Relaxed point defects in MgSiP2 (I-42d)

Each is one defect in a periodic cell, named by the atoms that it adds and removes. Nearby atoms may have rearranged, and its site needn't be the most stable one. Unless it was free, the lattice is the bulk crystal's, which may come from another functional.

One interstitial Si atom (Mg12P24Si13, charge +4), relaxed in r2SCAN+rVV10:
49
Lattice="-8.5775 2.8592 -5.071 -2.8592 8.5775 5.071 2.8592 8.5775 -5.071" pbc="T T T"
Mg -5.689 11.458 -10.039
Mg -5.665 8.619 -7.529
P -7.156 12.659 -6.354
P -7.11 6.946 -6.282
P -4.274 10.319 -6.286
Mg -2.852 8.605 -5.121
Si -5.736 11.5 -5.093
Si -5.712 5.752 -5.006
Mg -8.558 8.58 -4.996
Mg -8.383 14.332 -4.999
P -1.128 9.949 -3.851
P -6.863 4.313 -3.756
P -4.518 7.241 -3.803
P -6.924 10.103 -3.807
P -4.581 12.951 -3.842
P 1.243 7.158 -3.72
P -6.863 15.806 -3.747
Mg -2.859 11.441 -3.009
Si -5.778 8.65 -2.626
Si -5.698 2.88 -2.5
Mg -8.49 5.737 -2.471
Mg -2.96 5.77 -2.52
Si 0.017 8.585 -2.515
Si -5.702 14.344 -2.514
Mg -8.542 11.432 -2.44
P -4.229 4.031 -1.254
P -1.381 7.328 -1.283
P -7.162 13.184 -1.257
P -1.417 1.617 -1.235
P -7.077 7.507 -1.239
P -10.088 9.749 -1.242
P -4.179 9.799 -1.176
P -1.508 13.048 -1.183
P -4.272 15.511 -1.246
Si -2.85 11.422 -0.203
Mg -5.719 5.714 -0.084
Si -2.816 2.836 0.007
Si -2.846 8.381 0.009
Si -8.57 8.627 0.008
Mg -5.899 11.451 0.041
Si -2.83 14.445 0.036
P -1.758 10.051 1.22
P -3.934 12.797 1.229
P -1.607 4.217 1.29
P -4.074 7.053 1.295
P -7.405 9.995 1.329
Si -2.771 5.654 2.46
Mg -5.703 8.565 2.523
Si -2.834 11.431 2.749

One interstitial Si atom (Mg12P24Si13, charge +3, atomic moments summing to 0.5 μB), relaxed in r2SCAN+rVV10:
49
Lattice="-8.5775 2.8592 -5.071 -2.8592 8.5775 5.071 2.8592 8.5775 -5.071" pbc="T T T"
Mg -5.682 11.453 -10.059
Si -2.843 11.45 -7.57
Mg -5.679 8.609 -7.543
P -7.157 12.632 -6.353
P -7.103 6.943 -6.266
P -4.276 10.295 -6.294
Mg -2.859 8.589 -5.1
Si -5.731 11.476 -5.087
Si -5.704 5.74 -5.003
Mg -8.563 8.584 -4.996
Mg -8.414 14.337 -5.048
P -1.133 9.951 -3.855
P -6.87 4.307 -3.754
P 1.241 7.144 -3.755
P -4.516 7.21 -3.781
P -6.904 10.067 -3.795
P -4.579 12.94 -3.849
P -6.883 15.795 -3.763
Mg -2.851 11.449 -2.943
Si -5.772 8.607 -2.577
Mg -8.53 5.727 -2.491
Mg -2.942 5.748 -2.497
Si 0.018 8.571 -2.537
Si -5.709 14.339 -2.531
Mg -8.509 11.438 -2.45
P -1.384 7.339 -1.286
P -4.177 9.809 -1.268
P -1.5 13.062 -1.276
P -4.279 15.509 -1.261
P -1.422 1.642 -1.21
P -4.258 4.037 -1.234
P -7.128 7.46 -1.245
P -10.031 9.791 -1.249
P -7.139 13.177 -1.246
Si -2.848 11.427 -0.151
Mg -5.724 5.735 -0.052
Si -2.829 2.861 0.026
Si -2.85 8.433 -0.019
Si -8.572 8.624 0.007
Mg -5.854 11.434 0.02
Si -2.824 14.414 -0.005
P -1.631 4.26 1.301
P -4.064 7.107 1.286
P -7.394 10.002 1.32
P -1.725 10.036 1.269
P -3.953 12.829 1.276
Si -2.785 5.718 2.496
Mg -5.702 8.584 2.54
Si -2.831 11.437 2.752

P in place of one Mg atom (Mg11P25Si12, charge +3), relaxed in r2SCAN+rVV10:
48
Lattice="-8.5775 2.8592 -5.071 -2.8592 8.5775 5.071 2.8592 8.5775 -5.071" pbc="T T T"
Si -2.892 11.304 -7.55
Mg -5.792 14.339 -7.592
Mg -5.674 8.565 -7.512
P -7.18 6.885 -6.337
P -7.113 12.657 -6.297
P -4.286 10.192 -6.21
Si -5.776 5.663 -5.137
Mg -8.549 14.348 -5.093
Si -0.014 11.411 -4.991
Si -5.718 11.454 -5.03
Si -5.769 17.213 -4.976
Mg -2.933 8.465 -4.894
P 1.375 7.258 -3.865
P -7.082 4.139 -3.845
P -6.934 10 -3.825
P -1.184 9.978 -3.788
P -4.523 12.906 -3.807
P -6.932 15.756 -3.76
P -4.697 6.975 -3.668
Mg -8.538 11.495 -2.59
Mg -2.871 11.454 -2.577
Mg -2.897 17.085 -2.573
Mg -2.831 5.678 -2.547
Si -5.79 8.593 -2.529
Si 0.073 8.664 -2.528
Si -5.709 14.319 -2.528
P -1.381 7.384 -1.374
P -4.241 3.973 -1.313
P -7.287 7.489 -1.279
P -4.288 9.762 -1.331
P -7.135 13.104 -1.264
P -1.411 13.121 -1.322
P -1.311 1.522 -1.21
P -10.147 9.949 -1.215
P -4.312 15.504 -1.202
Mg -5.749 5.734 -0.091
Si -2.822 8.592 -0.105
Si -2.801 14.301 -0.077
Mg -0.016 5.734 -0.035
Mg -5.653 11.473 -0.03
P -0.008 17.15 -0.004
P -4.068 7.187 1.14
P -1.615 9.989 1.173
P -1.676 4.345 1.261
P -7.363 10.044 1.265
P -3.95 12.895 1.294
Si -2.958 5.782 2.463
Si -2.75 11.374 2.479

P in place of one Mg atom (Mg11P25Si12, charge +1), loosely relaxed in r2SCAN+rVV10:
48
Lattice="-8.5775 2.8592 -5.071 -2.8592 8.5775 5.071 2.8592 8.5775 -5.071" pbc="T T T"
Mg -5.654 8.591 -7.622
Si -2.933 11.343 -7.643
P -7.16 6.92 -6.406
P -4.307 10.225 -6.277
P -7.144 12.675 -6.287
Si -5.807 5.659 -5.168
Mg -2.888 8.534 -5.008
Si -5.735 11.441 -5.036
Mg -8.579 14.305 -4.982
Mg -2.879 14.309 -5.001
Si -5.623 17.046 -5.013
P -7.123 4.082 -3.959
P 1.396 7.313 -3.9
P -4.642 7.047 -3.831
P -6.939 9.983 -3.803
P -1.21 10.07 -3.831
P -4.524 12.833 -3.742
P -6.86 15.691 -3.743
Mg -8.675 5.695 -2.642
Mg -2.872 5.731 -2.593
Si -5.753 8.532 -2.554
Si 0.065 8.707 -2.597
Mg -8.589 11.405 -2.515
Mg -2.865 11.42 -2.471
Si -5.696 14.262 -2.485
Mg -2.804 17.209 -2.433
P -4.42 4.129 -1.374
P -1.388 7.422 -1.391
P -7.163 7.298 -1.319
P -4.312 9.715 -1.274
P -7.156 13.069 -1.255
P -1.381 13.114 -1.255
P -4.273 15.496 -1.232
P -1.474 1.791 -1.113
P -9.946 9.724 -1.096
Mg -0.012 5.745 -0.071
Si -2.989 3.014 -0.028
Si -2.832 8.566 -0.034
Mg -5.685 11.44 0.013
Si -2.774 14.343 -0.044
P -1.709 4.382 1.235
P -4.024 7.187 1.3
P -7.343 9.973 1.295
P -1.689 9.984 1.294
P -3.98 12.931 1.261
Si -2.891 11.429 2.543
Si -2.841 5.769 2.576
P -2.813 8.503 4.827

P in place of one Mg atom (Mg11P25Si12, charge +2, atomic moments summing to 0.5 μB), loosely relaxed in r2SCAN+rVV10:
48
Lattice="-8.5775 2.8592 -5.071 -2.8592 8.5775 5.071 2.8592 8.5775 -5.071" pbc="T T T"
Si -2.914 11.327 -7.598
Mg -5.802 14.308 -7.637
Mg -5.659 8.571 -7.545
P -7.176 6.897 -6.366
P -7.128 12.662 -6.284
P -4.294 10.218 -6.239
Si -5.796 5.657 -5.147
Si -0.071 11.51 -5.062
Mg -2.89 14.306 -5.073
Mg -2.902 8.509 -4.954
Si -5.726 11.448 -5.021
Mg -8.566 14.322 -5.027
Si -5.699 17.125 -4.994
P -7.11 4.109 -3.891
P 1.4 7.278 -3.871
P -4.664 7.02 -3.764
P -6.938 9.989 -3.81
P -1.184 10.029 -3.815
P -4.522 12.866 -3.76
P -6.896 15.721 -3.744
Mg -2.857 5.709 -2.578
Si 0.073 8.685 -2.564
Mg -8.563 11.452 -2.554
Si -5.77 8.559 -2.542
Mg -2.862 11.43 -2.517
Si -5.703 14.29 -2.499
Mg -2.86 17.141 -2.527
P -1.385 7.405 -1.387
P -4.343 4.063 -1.347
P -7.217 7.39 -1.29
P -4.302 9.735 -1.298
P -7.15 13.086 -1.257
P -1.391 13.115 -1.287
P -1.443 1.69 -1.213
P -10.028 9.814 -1.168
P -4.288 15.504 -1.219
Mg -0.015 5.742 -0.056
Si -2.827 8.576 -0.068
Si -2.779 14.33 -0.062
Mg -5.67 11.458 -0.01
P -1.685 4.356 1.241
P -4.04 7.178 1.223
P -1.66 9.986 1.241
P -7.359 10.013 1.27
P -3.965 12.923 1.268
Si -2.893 5.764 2.515
Si -2.831 11.411 2.503
P -2.823 8.526 4.958

Mg in place of one P atom (Mg13P23Si12, charge +1), relaxed in r2SCAN+rVV10:
48
Lattice="-8.5775 2.8592 -5.071 -2.8592 8.5775 5.071 2.8592 8.5775 -5.071" pbc="T T T"
Mg -5.622 8.687 -7.654
Si -3.036 11.517 -7.289
P -7.208 7.117 -6.524
P -7.002 12.576 -6.354
P -4.235 10.104 -6.079
Si -5.955 5.862 -5.174
Mg -8.461 14.306 -5.158
Si -5.694 11.358 -4.974
Si 0.054 11.437 -4.981
Mg -2.802 8.457 -4.869
Mg -2.8 14.292 -4.871
P -4.627 7.062 -3.781
P 1.204 7.156 -3.836
P -6.88 15.746 -3.807
P -6.915 9.953 -3.744
P -1.132 10.006 -3.727
P -4.527 12.823 -3.705
Mg -8.511 11.539 -2.72
Mg -8.205 5.451 -2.65
Mg -2.918 5.677 -2.536
Si -5.704 8.528 -2.493
Si 0.06 8.575 -2.509
Mg -2.826 11.421 -2.458
Si -5.702 14.326 -2.53
P -1.389 1.758 -1.282
P -1.453 7.402 -1.288
P -9.835 9.801 -1.281
P -7.259 13.244 -1.289
P -1.361 13.157 -1.256
P -4.246 15.551 -1.301
P -7.08 7.314 -1.207
P -4.324 9.758 -1.215
P -4.256 4.055 -1.128
Mg -0.671 16.585 -0.873
Mg -5.8 11.511 -0.107
Mg -0.032 5.747 -0.001
Si -8.506 8.548 0.039
Si -2.834 8.62 0.009
Si -2.863 14.319 -0.016
Mg -9.292 11.94 0.354
P -1.65 10.097 1.2
P -4.11 12.888 1.167
P -7.521 10.19 1.271
P -1.507 4.192 1.367
P -3.942 7.215 1.427
Mg -5.831 8.773 2.429
Si -2.871 11.529 2.449
Si -2.727 5.675 2.542

Mg in place of one P atom (Mg13P23Si12, charge +3), loosely relaxed in r2SCAN+rVV10:
48
Lattice="-8.5775 2.8592 -5.071 -2.8592 8.5775 5.071 2.8592 8.5775 -5.071" pbc="T T T"
Mg -5.68 11.445 -9.907
Mg -5.669 8.504 -7.858
Si -2.918 11.318 -7.573
Mg -6.352 14.819 -6.829
P -7.246 6.954 -6.463
P -7.125 12.501 -6.454
P -4.33 10.076 -6.369
Si -5.549 6.024 -5.531
Mg -2.768 8.518 -5.114
Si -5.734 11.333 -5.146
Mg -2.758 14.245 -4.839
P -6.857 15.575 -4.04
P 1.12 7.064 -3.852
P -1.159 9.984 -3.85
P -4.523 12.742 -3.891
P -4.555 7.06 -3.845
P -6.946 9.975 -3.848
Mg -6.341 5.329 -2.871
Si -5.674 14.207 -2.681
Mg -2.831 5.592 -2.557
Si -0.045 8.501 -2.6
Si -5.7 8.615 -2.622
Mg -8.634 11.366 -2.584
Mg -2.832 11.392 -2.59
Mg -2.823 17.202 -2.386
P -7.182 13.083 -1.417
P -4.312 15.401 -1.355
P -6.981 7.352 -1.261
P -1.506 7.36 -1.338
P -4.294 9.76 -1.334
P -1.419 13.082 -1.319
P -4.339 3.982 -1.246
P -9.984 9.791 -1.159
P -1.317 1.699 -1.137
Mg -0.045 5.764 -0.053
Si -2.911 8.548 -0.054
Mg -0.136 11.262 -0.068
Mg -5.765 11.403 -0.083
Si -2.897 14.209 -0.077
Si -8.506 8.579 0.004
Si -2.805 2.88 0.059
P -1.708 9.916 1.243
P -4.087 12.779 1.186
P -1.667 4.382 1.299
P -4.064 7.232 1.34
P -7.347 9.989 1.292
Si -2.894 11.365 2.439
Si -2.879 5.804 2.572

Mg in place of one P atom (Mg13P23Si12, charge +5), relaxed in r2SCAN+rVV10:
48
Lattice="-8.5775 2.8592 -5.071 -2.8592 8.5775 5.071 2.8592 8.5775 -5.071" pbc="T T T"
Mg -5.726 8.448 -7.871
Si -2.639 10.951 -7.214
Mg -6.321 14.838 -6.868
P -7.063 12.509 -6.487
P -7.317 6.891 -6.392
P -4.393 10.045 -6.36
Si -5.538 6.069 -5.583
Si -5.74 11.365 -5.094
Mg -2.751 8.468 -5.027
Si -5.709 17.142 -5.036
Mg -2.817 14.287 -4.628
P -6.887 15.561 -4.029
P 1.113 7.046 -3.851
P -6.954 9.97 -3.858
P -4.601 7.025 -3.822
P -1.143 10.003 -3.841
P -4.54 12.727 -3.818
Si -5.701 14.217 -2.659
Mg -2.779 5.595 -2.59
Si -0.014 8.52 -2.61
Si -5.721 8.632 -2.607
Mg -8.635 11.383 -2.638
Mg -6.109 5.427 -2.533
Mg -2.816 11.389 -2.549
Mg -2.864 17.198 -2.495
P -1.504 7.391 -1.376
P -7.212 13.084 -1.427
P -4.32 15.432 -1.38
P -1.429 1.745 -1.269
P -4.3 9.76 -1.34
P -1.406 13.101 -1.335
P -4.384 4.039 -1.19
P -6.982 7.398 -1.185
P -9.949 9.78 -1.224
Mg -0.228 17.006 -0.158
Mg -0.052 5.814 -0.088
Si -2.899 8.564 -0.082
Mg -0.124 11.252 -0.122
Mg -5.716 11.461 -0.146
Si -2.897 14.233 -0.109
Si -2.766 2.878 0.099
P -4.073 12.8 1.14
P -1.704 9.932 1.208
P -7.375 10.068 1.22
P -1.646 4.409 1.261
P -4.009 7.247 1.341
Si -2.905 11.373 2.375
Si -2.855 5.787 2.553

Mg in place of one P atom (Mg13P23Si12, charge -1), relaxed in r2SCAN+rVV10:
48
Lattice="-8.5775 2.8592 -5.071 -2.8592 8.5775 5.071 2.8592 8.5775 -5.071" pbc="T T T"
Mg -5.644 8.69 -7.699
Si -3.038 11.532 -7.24
P -7.178 7.113 -6.484
P -6.988 12.565 -6.401
P -4.275 10.094 -6.087
Si -5.858 5.972 -5.051
Si -5.734 11.361 -4.981
Mg -2.864 14.28 -5.022
Mg -2.743 8.505 -4.934
Mg -6.264 3.486 -4.608
P 1.147 7.107 -3.862
P -6.933 15.715 -3.857
P -1.096 9.984 -3.75
P -4.502 7.203 -3.725
P -6.951 9.993 -3.698
P -4.545 12.827 -3.747
Mg -8.077 5.188 -2.892
Mg -8.606 11.512 -2.594
Si -5.748 14.307 -2.561
Mg -2.904 5.682 -2.474
Si 0.066 8.531 -2.515
Si -5.715 8.568 -2.461
Mg -2.844 11.394 -2.527
P -1.48 1.734 -1.465
P -4.279 15.528 -1.363
P -7.167 7.322 -1.295
P -10.048 9.818 -1.265
P -1.42 13.121 -1.322
P -1.425 7.401 -1.249
P -4.329 9.791 -1.185
P -7.254 13.257 -1.23
P -4.232 3.997 -1.096
Mg 0.083 11.42 -0.176
Si -2.887 14.309 -0.079
Mg -0.296 17.146 -0.144
Si -8.608 8.574 -0.039
Si -2.849 8.599 0.006
Mg -5.812 11.488 0.003
Si -2.745 2.828 0.059
Mg -0.036 5.714 0.06
P -1.643 10.085 1.193
P -4.102 12.899 1.184
P -3.977 7.118 1.252
P -7.577 10.133 1.291
P -1.488 4.125 1.398
Mg -5.745 8.63 2.348
Si -2.769 5.655 2.492
Si -2.848 11.531 2.451

Mg in place of one P atom (Mg13P23Si12, charge -3), loosely relaxed in r2SCAN+rVV10:
48
Lattice="-8.5775 2.8592 -5.071 -2.8592 8.5775 5.071 2.8592 8.5775 -5.071" pbc="T T T"
Mg -5.593 8.667 -7.742
Si -3.589 12.235 -6.694
P -7.179 7.097 -6.516
P -7.022 12.617 -6.438
P -4.334 10.208 -6.142
Mg -8.492 14.256 -5.153
Mg -2.764 8.578 -5.099
Mg -2.847 14.276 -5.068
Si -6.039 5.914 -4.951
Mg -8.586 8.599 -5.046
Si -5.8 11.368 -4.963
Mg -6.029 3.361 -4.16
P 1.202 7.146 -3.898
P -4.534 7.287 -3.875
P -1.11 10.008 -3.849
P -4.551 12.846 -3.795
P -6.841 15.641 -3.817
P -7.043 10.061 -3.619
Mg -8.051 5.36 -2.914
Mg -2.928 5.766 -2.622
Si 0.068 8.572 -2.568
Mg -2.867 11.384 -2.607
Si 0.073 14.154 -2.588
Si -5.713 8.593 -2.514
Si -5.712 14.215 -2.45
Mg -8.735 11.5 -2.311
P -1.418 1.693 -1.397
P -7.123 7.261 -1.405
P -4.211 4.024 -1.324
P -1.405 7.39 -1.321
P -4.267 9.781 -1.251
P -1.435 13.041 -1.324
P -4.22 15.501 -1.345
P -10.045 9.616 -1.235
P -7.358 13.232 -1.106
Si -2.798 2.874 -0.064
Si -8.477 8.447 -0.072
Mg -5.814 11.406 -0.056
Si -2.848 14.289 -0.061
Si -2.825 8.567 -0.027
P -7.434 9.908 1.197
P -1.644 10.025 1.229
P -4.104 12.873 1.161
P -1.535 4.141 1.291
P -3.958 7.092 1.253
Mg -5.692 8.595 2.389
Si -2.861 11.512 2.451
Mg -2.893 8.57 4.934

Mg in place of one P atom (Mg13P23Si12, charge +2, atomic moments summing to 0.4 μB), relaxed in r2SCAN+rVV10:
48
Lattice="-8.5775 2.8592 -5.071 -2.8592 8.5775 5.071 2.8592 8.5775 -5.071" pbc="T T T"
Mg -5.663 8.559 -7.937
Si -2.916 11.285 -7.533
Mg -6.328 14.779 -6.795
P -7.19 7.044 -6.621
P -7.154 12.489 -6.391
P -4.333 10.045 -6.345
Si -5.781 5.856 -5.416
Mg -2.788 8.49 -5.08
Si -5.739 11.303 -5.118
Si 0.055 11.453 -4.987
Mg -8.447 2.963 -4.884
Mg -2.763 14.211 -4.829
P -6.836 15.591 -4.046
P -4.572 7.05 -3.893
P 1.149 7.166 -3.928
P -4.542 12.73 -3.856
P -6.955 9.936 -3.836
P -1.184 9.997 -3.821
Mg -6.309 5.268 -2.884
Si -5.707 14.21 -2.654
Mg -2.87 5.617 -2.591
Si -0.043 8.51 -2.599
Si -5.679 8.564 -2.636
Mg -8.615 11.385 -2.609
Mg -2.848 11.396 -2.537
Mg -2.787 17.205 -2.395
P -7.218 13.106 -1.409
P -4.308 15.43 -1.377
P -6.967 7.326 -1.256
P -1.498 7.344 -1.339
P -4.31 9.733 -1.318
P -1.408 13.099 -1.3
P -4.318 3.969 -1.241
P -9.952 9.794 -1.162
P -1.315 1.731 -1.149
Mg -0.019 5.702 -0.094
Si -2.904 8.539 -0.053
Mg -5.793 11.428 -0.123
Si -2.887 14.264 -0.086
Si -8.469 8.574 -0.002
Mg -0.145 11.286 -0.011
P -4.102 12.821 1.137
P -1.637 4.356 1.327
P -4.046 7.201 1.335
P -1.747 9.932 1.26
P -7.328 9.991 1.3
Si -2.913 11.441 2.438
Si -2.848 5.794 2.58

Mg in place of one P atom (Mg13P23Si12, charge +4, atomic moments summing to 0.4 μB), relaxed in r2SCAN+rVV10:
48
Lattice="-8.5775 2.8592 -5.071 -2.8592 8.5775 5.071 2.8592 8.5775 -5.071" pbc="T T T"
Mg -5.689 8.493 -7.873
Si -2.77 11.147 -7.39
Mg -6.295 14.777 -6.88
P -7.268 6.954 -6.457
P -4.368 10.069 -6.355
P -7.126 12.5 -6.439
Si -5.574 6.033 -5.522
Mg -2.755 8.509 -5.082
Si -5.75 11.349 -5.108
Si 0.076 11.452 -4.982
Mg -2.802 14.27 -4.709
P -6.88 15.573 -4.036
P 1.11 7.057 -3.856
P -4.567 7.058 -3.836
P -6.947 9.961 -3.839
P -1.154 9.995 -3.836
P -4.55 12.734 -3.839
Mg -6.136 5.333 -2.685
Si -5.707 14.221 -2.663
Mg -2.802 5.602 -2.57
Si -0.035 8.507 -2.599
Si -5.703 8.615 -2.601
Mg -8.628 11.383 -2.619
Mg -2.83 11.391 -2.565
Mg -2.84 17.201 -2.456
P -7.211 13.09 -1.408
P -4.322 15.428 -1.378
P -1.502 7.37 -1.346
P -4.293 9.757 -1.328
P -1.423 13.1 -1.332
P -1.387 1.735 -1.224
P -4.352 4.023 -1.189
P -6.975 7.358 -1.218
P -9.955 9.773 -1.211
Mg -0.045 5.78 -0.06
Si -2.898 8.558 -0.061
Mg -0.14 11.28 -0.097
Mg -5.742 11.438 -0.127
Si -2.907 14.232 -0.1
Mg -0.142 17.052 -0.052
Si -8.534 8.56 0.012
P -1.707 9.935 1.23
P -7.352 10.024 1.241
P -4.088 12.797 1.154
P -1.649 4.382 1.288
P -4.025 7.235 1.342
Si -2.899 11.387 2.405
Si -2.862 5.785 2.558

Mg in place of one P atom (Mg13P23Si12, charge -2, atomic moments summing to 0.3 μB), loosely relaxed in r2SCAN+rVV10:
48
Lattice="-8.5775 2.8592 -5.071 -2.8592 8.5775 5.071 2.8592 8.5775 -5.071" pbc="T T T"
Mg -5.583 8.665 -7.727
Si -3.633 12.24 -6.665
P -7.177 7.088 -6.526
P -7.018 12.588 -6.437
P -4.333 10.193 -6.126
Mg -8.48 14.266 -5.179
Si -5.98 5.861 -5.064
Mg -2.779 8.559 -5.065
Si -5.802 11.354 -4.957
Mg -5.946 3.395 -4.116
P 1.179 7.117 -3.862
P -4.568 7.224 -3.895
P -1.119 10.003 -3.834
P -4.541 12.837 -3.799
P -6.851 15.655 -3.826
P -7.048 10.033 -3.647
Mg -8.124 5.38 -2.86
Mg -2.938 5.754 -2.613
Si -5.724 8.568 -2.551
Si 0.052 8.563 -2.561
Mg -2.854 11.399 -2.597
Si -5.7 14.23 -2.495
Mg -8.696 11.501 -2.412
P -7.123 7.269 -1.405
P -1.384 1.707 -1.322
P -4.24 4.013 -1.335
P -1.426 7.389 -1.319
P -4.266 9.75 -1.3
P -1.416 13.071 -1.321
P -4.242 15.5 -1.329
P -10.013 9.676 -1.212
P -7.289 13.215 -1.176
Si -8.472 8.456 -0.064
Mg -5.778 11.377 -0.092
Si -2.861 14.277 -0.065
Mg -0.076 17.115 -0.076
Si -2.816 2.887 -0.032
Mg -5.694 5.718 0.013
Mg -0.02 5.731 0.004
Si -2.834 8.576 -0.03
P -7.409 9.916 1.192
P -1.649 10.049 1.206
P -4.115 12.869 1.163
P -1.549 4.171 1.309
P -3.98 7.132 1.268
Mg -5.692 8.62 2.45
Si -2.867 11.51 2.447
Si -2.79 5.645 2.498

Mg in place of one Si atom (Mg13P24Si11, charge -2), relaxed in r2SCAN+rVV10:
48
Lattice="-8.5775 2.8592 -5.071 -2.8592 8.5775 5.071 2.8592 8.5775 -5.071" pbc="T T T"
Mg -5.732 11.425 -10.083
Mg -5.687 8.584 -7.699
Mg -5.755 14.261 -7.634
P -4.205 10.197 -6.558
P -7.157 6.928 -6.388
P -7.303 12.738 -6.431
Si -5.73 5.734 -5.111
Mg -2.963 8.651 -5.112
Mg -5.718 11.437 -5.08
Si -0.041 11.463 -5.082
Mg -2.847 14.202 -4.971
Mg -8.566 14.286 -5.013
P -1.293 10.053 -3.866
P -6.869 4.281 -3.843
P -4.554 7.146 -3.826
P 1.131 7.193 -3.754
P -6.842 15.694 -3.802
P -6.995 9.866 -3.684
P -4.421 12.899 -3.593
Si -5.654 2.797 -2.634
Mg -2.86 5.727 -2.591
Si -0.085 8.684 -2.56
Si -5.792 8.488 -2.509
Mg -8.56 11.382 -2.495
Si -5.623 14.334 -2.498
Si 0.019 14.279 -2.494
Mg -2.872 17.168 -2.517
Mg -2.825 11.447 -2.409
P -4.283 4.054 -1.331
P -1.447 7.395 -1.289
P -4.277 9.667 -1.284
P -7.153 13.165 -1.313
P -1.434 1.684 -1.238
P -7.135 7.26 -1.203
P -10.01 9.742 -1.198
P -1.392 13.14 -1.162
P -4.306 15.559 -1.161
Mg -5.672 11.453 -0.181
Mg 0 5.734 -0.008
Si -8.531 8.532 0
Si -2.874 8.526 0.024
Si -2.863 14.342 0.03
P -7.275 10.019 1.14
P -1.683 4.31 1.238
P -4.054 12.84 1.223
P -4.052 7.119 1.327
P -1.678 9.964 1.295
Si -2.871 11.42 2.522

Mg in place of one Si atom (Mg13P24Si11, charge -1, atomic moments summing to 0.5 μB), relaxed in r2SCAN+rVV10:
48
Lattice="-8.5775 2.8592 -5.071 -2.8592 8.5775 5.071 2.8592 8.5775 -5.071" pbc="T T T"
Mg -5.731 11.425 -10.099
Mg -5.712 8.571 -7.692
P -4.197 10.2 -6.565
P -7.315 12.754 -6.482
P -7.158 6.925 -6.377
Si -5.724 5.737 -5.107
Mg -2.959 8.638 -5.099
Mg -5.723 11.428 -5.067
Mg -2.822 14.222 -4.985
Mg -8.583 14.282 -4.986
P -6.858 4.265 -3.858
P -1.29 10.067 -3.851
P -4.555 7.152 -3.824
P 1.138 7.188 -3.767
P -6.838 15.694 -3.801
P -7.032 9.876 -3.672
P -4.437 12.938 -3.627
Si -5.632 2.802 -2.646
Mg -8.556 5.682 -2.585
Mg -2.864 5.723 -2.595
Si -0.103 8.64 -2.575
Si -5.783 8.503 -2.515
Mg -8.576 11.4 -2.466
Si -5.632 14.349 -2.473
Si 0.016 14.275 -2.49
Mg -2.855 17.157 -2.524
Mg -2.848 11.451 -2.423
P -4.28 4.054 -1.324
P -1.45 7.379 -1.28
P -4.285 9.684 -1.284
P -7.145 13.167 -1.3
P -1.432 1.674 -1.242
P -7.132 7.277 -1.211
P -10.015 9.731 -1.194
P -1.408 13.129 -1.175
P -4.295 15.57 -1.159
Mg -5.673 11.458 -0.154
Si -2.891 2.876 -0.02
Mg -0.01 5.712 0
Si -8.53 8.539 0.001
Si -2.869 8.538 0.015
Si -2.868 14.336 0.031
P -7.266 10.005 1.147
P -4.05 12.843 1.232
P -1.691 4.288 1.261
P -4.034 7.12 1.314
P -1.684 9.962 1.306
Si -2.872 11.423 2.53
